Relaxed surfaces of Tm2O2Se (P-3m1)

Miller indices refer to the conventional cell with roughly a = 3.8 Å, c = 6.8 Å. A slab's termination, or an adsorbate's site, needn't be the most stable one. Unless it was free, the lattice is the bulk crystal's, which may come from another functional.

A (01-11) slab (10 O, 5 Se and 10 Tm atoms), relaxed in r2SCAN:
25
Lattice="3.7526 0 0 -1.8763 7.4364 0 0 0 28.6986" pbc="T T F"
O 1.876 4.15 7.835
Se 0 0.022 8.249
Tm 0 5.096 8.401
Tm 1.876 2.21 8.757
O 0 3.141 9.478
O 0 5.654 10.545
Tm 1.876 6.627 11.246
Se 1.876 1.401 11.452
Tm 0 3.665 11.586
O 1.876 4.639 12.276
O 1.876 7.073 13.479
Tm 1.876 0.59 14.23
Se 0 2.841 14.349
Tm 1.876 5.091 14.468
O 0 6.045 15.219
O 1.876 1.042 16.422
Tm 0 2.016 17.113
Se 1.876 4.28 17.246
Tm 0 6.49 17.452
O 0 0.027 18.154
O 0 2.54 19.221
Tm 1.876 3.471 19.942
Tm 0 0.585 20.298
Se 0 5.659 20.45
O 1.876 1.531 20.864
